Relaxed structures from a DFT study of the Σ43 (761)[-111] symmetric tilt grain boundary in bcc W

They can include metastable forms and reference structures, such as a clean host or a free molecule. Learned potentials proposed many of the starting structures, and made any amorphous part.

One form of the boundary (W84), relaxed in r2SCAN:
84
Lattice="2.7444 0 0 0.9148 16.9672 0 0 0 29.0593" pbc="T T T"
W 0.701 0.603 0.154
W 2.57 3.161 0.376
W 1.662 5.743 0.536
W 0.72 8.327 0.869
W 2.444 10.77 1.354
W 1.473 13.308 1.628
W 3.405 16.043 2.232
W 1.718 1.687 2.616
W 0.821 4.28 2.655
W 2.648 6.84 2.787
W 1.476 9.143 3.592
W 3.234 11.633 3.759
W 2.25 14.175 3.876
W 1.793 5.691 4.815
W 2.776 3.15 4.933
W 1.019 0.66 5.1
W 3.105 15.324 5.905
W 1.278 12.764 6.037
W 2.175 10.17 6.076
W 2.948 7.56 6.46
W 1.016 4.824 7.063
W 1.986 2.287 7.338
W 1.178 16.81 7.822
W 2.12 14.226 8.156
W 3.028 11.644 8.315
W 1.158 9.087 8.538
W 2.028 6.527 8.943
W 2.934 3.912 9.414
W 1.137 1.384 9.826
W 2.989 15.793 10.192
W 1.157 13.213 10.452
W 2.067 10.64 10.666
W 2.966 8.086 10.977
W 1.138 5.524 11.383
W 2.064 2.959 11.838
W 0.236 0.397 12.245
W 2.05 14.811 12.556
W 2.959 12.238 12.769
W 1.128 9.658 13.029
W 2.065 7.1 13.396
W 0.268 4.571 13.807
W 1.174 1.957 14.278
W 2.959 16.364 14.684
W 1.089 13.806 14.906
W 1.997 11.224 15.066
W 2.939 8.641 15.399
W 1.215 6.197 15.884
W 2.186 3.659 16.158
W 0.254 0.924 16.762
W 1.941 15.281 17.146
W 2.838 12.687 17.185
W 1.012 10.127 17.317
W 2.183 7.824 18.122
W 0.426 5.334 18.288
W 1.409 2.792 18.406
W 1.866 11.276 19.345
W 0.883 13.818 19.463
W 2.64 16.307 19.629
W 0.554 1.643 20.434
W 2.381 4.204 20.567
W 1.484 6.797 20.606
W 0.712 9.407 20.989
W 2.643 12.143 21.593
W 1.673 14.68 21.867
W 2.482 0.157 22.352
W 1.54 2.741 22.685
W 0.632 5.323 22.845
W 2.501 7.88 23.067
W 1.631 10.44 23.473
W 0.725 13.055 23.944
W 2.523 15.584 24.355
W 0.671 1.174 24.722
W 2.502 3.754 24.982
W 1.592 6.327 25.195
W 0.694 8.881 25.506
W 2.521 11.443 25.913
W 1.595 14.008 26.368
W 3.423 16.57 26.774
W 1.609 2.156 27.085
W 0.7 4.729 27.299
W 2.531 7.309 27.559
W 1.594 9.867 27.926
W 3.392 12.396 28.337
W 2.486 15.01 28.808

One form of the boundary (W86), relaxed in r2SCAN:
86
Lattice="2.7444 0 0 0.9148 16.9672 0 0 0 29.8565" pbc="T T T"
W 0.707 0.8 0.061
W 2.567 3.34 0.336
W 1.678 5.9 0.512
W 0.766 8.491 0.748
W 2.561 11.087 1.154
W 1.571 13.594 1.645
W 3.416 16.212 2.131
W 1.645 1.809 2.516
W 0.79 4.369 2.7
W 2.638 6.938 2.78
W 1.726 9.536 3.046
W 3.325 11.898 3.743
W 2.354 14.441 3.997
W 0.673 0.3 4.635
W 0.858 8.157 4.941
W 2.67 2.966 4.975
W 1.786 5.588 4.964
W 1.284 12.722 6.193
W 3.118 15.316 6.234
W 2.035 10.075 6.479
W 2.766 7.162 7.097
W 0.969 4.553 7.255
W 1.929 2.029 7.466
W 1.222 16.643 8.188
W 2.113 14.06 8.433
W 2.974 11.514 8.599
W 1.07 8.922 8.924
W 1.94 6.223 9.359
W 2.889 3.654 9.655
W 1.133 1.177 10.129
W 2.979 15.585 10.516
W 1.131 13.028 10.759
W 2.012 10.469 10.992
W 2.903 7.878 11.316
W 1.078 5.269 11.713
W 2.025 2.725 12.136
W 0.213 0.181 12.558
W 2.031 14.6 12.884
W 2.927 12.047 13.108
W 1.084 9.475 13.349
W 1.998 6.879 13.693
W 2.941 4.297 14.122
W 1.134 1.749 14.592
W 2.953 16.167 14.989
W 1.093 13.627 15.264
W 1.981 11.067 15.44
W 2.893 8.476 15.677
W 1.098 5.88 16.082
W 2.088 3.374 16.574
W 0.243 0.755 17.059
W 2.014 15.159 17.444
W 2.869 12.598 17.628
W 1.021 10.029 17.709
W 1.933 7.431 17.975
W 0.334 5.069 18.671
W 1.305 2.526 18.925
W 2.986 16.667 19.563
W 2.801 8.81 19.869
W 1.873 11.38 19.893
W 0.989 14.001 19.903
W 2.375 4.245 21.121
W 0.541 1.651 21.162
W 1.624 6.892 21.407
W 0.893 9.805 22.026
W 2.691 12.414 22.183
W 1.731 14.938 22.395
W 2.437 0.324 23.116
W 1.546 2.907 23.361
W 0.685 5.453 23.528
W 2.59 8.045 23.852
W 1.719 10.744 24.288
W 0.77 13.314 24.583
W 2.526 15.79 25.057
W 0.68 1.382 25.444
W 2.528 3.939 25.687
W 1.647 6.498 25.92
W 0.756 9.089 26.245
W 2.581 11.698 26.641
W 1.634 14.242 27.065
W 3.446 16.786 27.487
W 1.628 2.367 27.812
W 0.732 4.92 28.036
W 2.575 7.492 28.278
W 1.661 10.088 28.621
W 0.718 12.67 29.05
W 2.525 15.218 29.52

One form of the boundary (W86), relaxed in r2SCAN:
86
Lattice="2.7444 0 0 0.9148 16.9672 0 0 0 29.8565" pbc="T T T"
W 1.614 12.423 0.018
W 3.477 14.981 0.251
W 1.671 0.605 0.576
W 0.751 3.215 0.972
W 2.549 5.758 1.396
W 1.616 8.303 1.818
W 0.713 10.851 2.143
W 2.562 13.404 2.367
W 1.661 15.975 2.609
W 2.576 1.605 2.952
W 1.633 4.186 3.381
W 0.695 6.735 3.851
W 2.536 9.284 4.248
W 1.652 11.824 4.524
W 3.508 14.384 4.7
W 1.681 0.007 4.936
W 0.731 2.604 5.341
W 2.486 5.11 5.833
W 1.586 7.728 6.319
W 0.731 10.292 6.703
W 2.62 12.853 6.887
W 1.724 15.422 6.968
W 2.641 1.052 7.234
W 1.495 3.415 7.93
W 0.524 5.958 8.184
W 2.503 8.783 8.823
W 2.687 16.64 9.129
W 1.755 11.449 9.163
W 0.871 14.071 9.152
W 2.199 4.239 10.38
W 1.288 6.833 10.422
W 0.206 1.592 10.666
W 1.851 15.646 11.285
W 2.798 13.036 11.443
W 1.014 10.513 11.654
W 2.137 8.159 12.375
W 3.028 5.577 12.62
W 1.144 3.031 12.787
W 1.984 0.438 13.111
W 1.026 14.706 13.547
W 1.974 12.137 13.843
W 2.963 9.661 14.317
W 1.15 7.102 14.703
W 2.046 4.544 14.946
W 0.182 1.986 15.179
W 1.988 16.362 15.504
W 2.908 13.752 15.9
W 1.11 11.209 16.324
W 2.043 8.664 16.746
W 2.946 6.116 17.071
W 1.097 3.563 17.295
W 1.999 0.992 17.537
W 1.083 15.362 17.88
W 2.026 12.781 18.309
W 2.964 10.232 18.779
W 1.123 7.683 19.177
W 2.007 5.143 19.452
W 0.152 2.583 19.628
W 1.979 16.96 19.864
W 2.928 14.363 20.27
W 1.173 11.857 20.761
W 2.073 9.239 21.247
W 2.929 6.675 21.632
W 1.039 4.115 21.816
W 1.936 1.545 21.896
W 1.018 15.915 22.162
W 2.164 13.553 22.858
W 3.135 11.009 23.112
W 1.157 8.184 23.751
W 0.972 0.327 24.057
W 2.788 2.896 24.08
W 1.904 5.518 24.091
W 2.371 10.134 25.35
W 1.46 12.728 25.309
W 3.454 15.375 25.595
W 1.808 1.322 26.213
W 0.861 3.931 26.371
W 2.645 6.455 26.582
W 1.522 8.808 27.304
W 0.631 11.39 27.548
W 2.515 13.937 27.715
W 1.675 16.529 28.04
W 2.634 2.261 28.475
W 1.685 4.83 28.771
W 0.696 7.306 29.245
W 2.509 9.865 29.631

One form of the boundary (W78), relaxed in r2SCAN:
78
Lattice="2.7444 0 0 0.9148 16.9672 0 0 0 27.1471" pbc="T T T"
W 1.24 13.84 0.048
W 3.061 16.426 0.537
W 1.252 2.028 1.01
W 0.361 4.575 1.396
W 2.213 7.138 1.654
W 1.299 9.703 1.805
W 3.107 12.258 2.055
W 2.171 14.85 2.467
W 0.334 0.484 2.982
W 2.165 3.01 3.48
W 1.275 5.529 3.817
W 3.129 8.081 3.987
W 2.213 10.651 4.116
W 1.285 13.251 4.4
W 3.083 15.863 4.863
W 1.205 1.446 5.528
W 0.329 3.958 6.016
W 2.212 6.517 6.218
W 1.319 9.094 6.285
W 3.142 11.659 6.369
W 2.225 14.276 6.709
W 1.073 16.676 7.356
W 2.098 2.355 8.17
W 1.312 5.045 8.508
W 0.433 7.695 8.521
W 2.269 10.266 8.521
W 1.332 12.79 8.524
W 0.782 0.164 9.774
W 2.445 14.538 10.145
W 3.218 11.75 10.668
W 2.317 6.571 10.82
W 1.397 9.161 10.756
W 0.513 4.018 10.987
W 1.603 1.59 11.681
W 3.374 15.974 12.154
W 1.473 13.41 12.563
W 2.343 10.774 12.913
W 0.512 8.188 13.049
W 1.447 5.632 13.211
W 2.42 3.128 13.621
W 0.598 0.542 14.111
W 2.407 14.94 14.584
W 3.298 12.393 14.97
W 1.446 9.83 15.227
W 2.361 7.264 15.379
W 0.552 4.709 15.629
W 1.488 2.117 16.04
W 3.325 16.484 16.555
W 1.494 13.957 17.054
W 2.384 11.438 17.39
W 0.531 8.886 17.56
W 1.446 6.316 17.689
W 2.374 3.716 17.973
W 0.577 1.105 18.436
W 2.454 15.521 19.102
W 3.33 13.009 19.59
W 1.447 10.45 19.791
W 0.517 5.308 19.942
W 2.341 7.873 19.859
W 1.434 2.691 20.283
W 2.586 0.291 20.929
W 1.561 14.612 21.743
W 2.327 4.177 22.097
W 1.39 6.701 22.094
W 3.226 9.272 22.095
W 2.347 11.922 22.081
W 2.877 16.803 23.347
W 1.214 2.429 23.718
W 0.441 5.217 24.242
W 2.262 7.806 24.33
W 1.342 10.396 24.394
W 3.146 12.949 24.561
W 2.057 15.377 25.255
W 0.285 0.993 25.727
W 2.186 3.557 26.136
W 1.316 6.193 26.486
W 3.147 8.779 26.623
W 2.213 11.336 26.785

The cleaved cell (W84), relaxed in r2SCAN:
84
Lattice="2.7444 0 0 0.9148 16.9672 0 0 0 42.0593" pbc="T T F"
W 1.986 5.763 6.934
W 0.178 3.274 7.219
W 1.139 0.766 7.558
W 2.966 15.21 7.893
W 1.133 12.666 8.199
W 2.038 10.082 8.512
W 2.986 7.511 8.732
W 1.146 4.906 9.164
W 2.05 2.342 9.537
W 1.137 16.757 9.89
W 2.046 14.208 10.196
W 2.967 11.651 10.489
W 1.167 9.077 10.797
W 2.082 6.511 11.155
W 0.229 3.925 11.581
W 1.139 1.366 11.953
W 2.964 15.786 12.288
W 1.124 13.232 12.577
W 2.043 10.655 12.858
W 2.972 8.076 13.191
W 1.153 5.512 13.572
W 2.076 2.944 13.982
W 0.231 0.39 14.368
W 2.036 14.819 14.68
W 2.944 12.258 14.923
W 1.124 9.668 15.21
W 2.072 7.095 15.58
W 0.276 4.558 15.968
W 1.175 1.95 16.421
W 2.953 16.365 16.822
W 1.077 13.814 17.048
W 1.989 11.232 17.223
W 2.937 8.639 17.573
W 1.215 6.188 18.049
W 2.185 3.649 18.312
W 0.25 0.924 18.91
W 2.832 12.694 19.331
W 1.938 15.287 19.29
W 1.005 10.134 19.476
W 2.179 7.83 20.29
W 0.425 5.338 20.45
W 1.407 2.798 20.56
W 1.864 11.282 21.499
W 0.882 13.821 21.61
W 2.636 16.314 21.77
W 0.547 1.65 22.583
W 2.375 4.21 22.728
W 1.48 6.803 22.769
W 0.708 9.408 23.149
W 2.643 12.132 23.747
W 1.672 14.672 24.01
W 2.479 0.155 24.487
W 1.532 2.748 24.837
W 0.62 5.331 25.012
W 2.495 7.881 25.237
W 1.633 10.433 25.638
W 0.734 13.041 26.091
W 2.529 15.579 26.479
W 0.667 1.184 26.849
W 2.487 3.774 27.136
W 1.579 6.336 27.379
W 0.688 8.874 27.691
W 2.534 11.428 28.078
W 1.611 13.995 28.488
W 3.43 16.56 28.868
W 1.585 2.172 29.201
W 0.666 4.749 29.482
W 2.507 7.303 29.771
W 1.596 9.849 30.106
W 0.686 12.408 30.478
W 2.539 14.995 30.904
W 0.71 0.593 31.262
W 2.509 3.167 31.57
W 1.588 5.725 31.863
W 0.679 8.273 32.17
W 2.507 10.826 32.523
W 1.604 13.39 32.896
W 3.443 15.995 33.328
W 1.581 1.599 33.547
W 0.676 4.183 33.86
W 2.508 6.726 34.167
W 1.596 9.249 34.502
W 0.635 11.758 34.84
W 2.443 14.246 35.125

The cleaved cell (W84), relaxed in r2SCAN:
84
Lattice="2.7444 0 0 0.9148 16.9672 0 0 0 42.0593" pbc="T T F"
W 2.901 15.122 6.947
W 1.1 12.625 7.189
W 2.066 10.095 7.497
W 2.992 7.536 7.841
W 1.156 4.969 8.189
W 2.062 2.398 8.551
W 1.169 16.827 8.782
W 2.064 14.243 9.166
W 2.966 11.674 9.481
W 1.15 9.097 9.806
W 2.074 6.526 10.146
W 0.255 3.966 10.508
W 1.189 1.41 10.87
W 2.998 15.841 11.216
W 1.132 13.274 11.561
W 2.051 10.693 11.853
W 2.981 8.109 12.183
W 1.171 5.537 12.544
W 2.089 2.97 12.931
W 0.246 0.419 13.313
W 2.043 14.857 13.636
W 2.954 12.295 13.895
W 1.134 9.7 14.194
W 2.084 7.12 14.56
W 0.292 4.583 14.934
W 1.194 1.983 15.369
W 2.972 16.407 15.776
W 1.094 13.858 16.012
W 2.001 11.27 16.196
W 2.948 8.666 16.549
W 1.229 6.213 17.022
W 2.2 3.674 17.272
W 0.261 0.953 17.867
W 2.843 12.725 18.303
W 1.946 15.317 18.258
W 1.017 10.165 18.444
W 2.197 7.862 19.266
W 0.44 5.367 19.418
W 1.425 2.83 19.521
W 1.88 11.297 20.471
W 0.894 13.837 20.577
W 2.647 16.326 20.747
W 0.566 1.674 21.537
W 2.391 4.237 21.695
W 1.497 6.829 21.748
W 0.724 9.43 22.136
W 2.66 12.149 22.721
W 1.692 14.689 22.975
W 2.496 0.179 23.441
W 1.548 2.774 23.796
W 0.638 5.356 23.987
W 2.512 7.902 24.226
W 1.648 10.447 24.622
W 0.747 13.05 25.06
W 2.543 15.59 25.43
W 0.681 1.206 25.797
W 2.504 3.804 26.104
W 1.6 6.365 26.366
W 0.711 8.897 26.685
W 2.556 11.447 27.058
W 1.635 14.011 27.447
W 3.445 16.586 27.809
W 1.605 2.203 28.148
W 0.683 4.78 28.461
W 2.53 7.326 28.774
W 1.621 9.869 29.113
W 0.71 12.426 29.468
W 2.538 14.998 29.829
W 0.695 0.607 30.173
W 2.52 3.187 30.499
W 1.633 5.766 30.866
W 0.731 8.31 31.194
W 2.541 10.864 31.526
W 1.62 13.418 31.872
W 3.447 15.982 32.215
W 1.606 1.589 32.558
W 0.701 4.161 32.893
W 2.545 6.754 33.288
W 1.604 9.302 33.499
W 0.705 11.872 33.84
W 2.54 14.424 34.182
W 0.702 0.006 34.532
W 2.482 2.535 34.856
W 1.54 5.033 35.112
